Relaxed crystal structures

ReMnCo2 (Cmcm), relaxed in r2SCAN:
{"group": "Cmcm", "cell": {"a": 5.95, "b": 8.19, "c": 4.097}, "sites": [["Re", "4c", 0, 0.3876, 0.25], ["Mn", "4c", 0, 0.8751, 0.25], ["Co", "8g", 0.2431, 0.1318, 0.25]]}
